Relaxed structures: monolayer Bi2Te3 on In(001)

The learned potential PET-MAD placed the sheet on the contact. DFT then relaxed the sheet and the contact's outer planes.

The sheet on a slab of the contact (Bi6In20Te9), relaxed in r2SCAN+rVV10:
35
Lattice="4.3721 0 0 -2.186 11.359 0 0 0 32.3736" pbc="T T F"
In 2.186 0 7.093
In 0 2.272 7.093
In 2.186 4.544 7.093
In 0 6.815 7.093
In 2.186 9.087 7.093
In 0 0 9.609
In 2.186 2.272 9.609
In 0 4.544 9.609
In 2.186 6.815 9.609
In 0 9.087 9.609
In 2.186 0 12.069
In 0 2.272 12.069
In 2.186 4.544 12.069
In 0 6.815 12.069
In 2.186 9.087 12.069
In 2.252 2.251 14.638
In 0.012 4.524 14.64
In -0.044 9.058 14.631
In 2.129 6.816 14.658
In -2.15 11.349 14.662
Te 1.077 10.062 17.75
Te 1.071 2.491 17.764
Te -1.091 6.27 17.762
Bi 3.251 1.22 19.522
Bi 1.102 5.007 19.528
Bi -1.114 8.794 19.515
Te 1.077 7.537 21.55
Te 3.274 3.745 21.553
Te -1.11 11.319 21.55
Bi 1.082 2.484 23.619
Bi -1.11 6.272 23.615
Bi 1.077 10.058 23.618
Te 3.27 1.222 25.33
Te 1.077 5.01 25.326
Te -1.11 8.795 25.327

The sheet on a slab of the contact (Bi6In25Te9), relaxed in r2SCAN+rVV10:
40
Lattice="4.3721 0 0 -2.186 11.359 0 0 0 34.9911" pbc="T T F"
In 0 0 7.211
In 2.186 2.272 7.211
In 0 4.544 7.211
In 2.186 6.815 7.211
In 0 9.087 7.211
In 2.186 0 9.692
In 0 2.272 9.692
In 2.186 4.544 9.692
In 0 6.815 9.692
In 2.186 9.087 9.692
In 0 0 12.169
In 2.186 2.272 12.169
In 0 4.544 12.169
In 2.186 6.815 12.169
In 0 9.087 12.169
In 2.186 0 14.684
In 0 2.272 14.684
In 2.186 4.544 14.684
In 0 6.815 14.684
In 2.186 9.087 14.684
In 0.028 0.008 17.213
In 2.234 2.27 17.213
In 0.003 4.538 17.216
In 2.137 6.822 17.222
In -0.035 9.071 17.192
Te 1.056 2.482 20.304
Te -1.099 6.259 20.301
Te 1.07 10.053 20.288
Bi 3.234 1.211 22.064
Bi 1.095 4.999 22.07
Bi -1.116 8.787 22.055
Te 3.268 3.737 24.092
Te 1.067 7.53 24.088
Te -1.125 11.311 24.089
Bi 1.075 2.475 26.162
Bi -1.115 6.263 26.157
Bi 1.067 10.049 26.16
Te 3.263 1.214 27.873
Te 1.069 5.002 27.869
Te -1.121 8.786 27.87
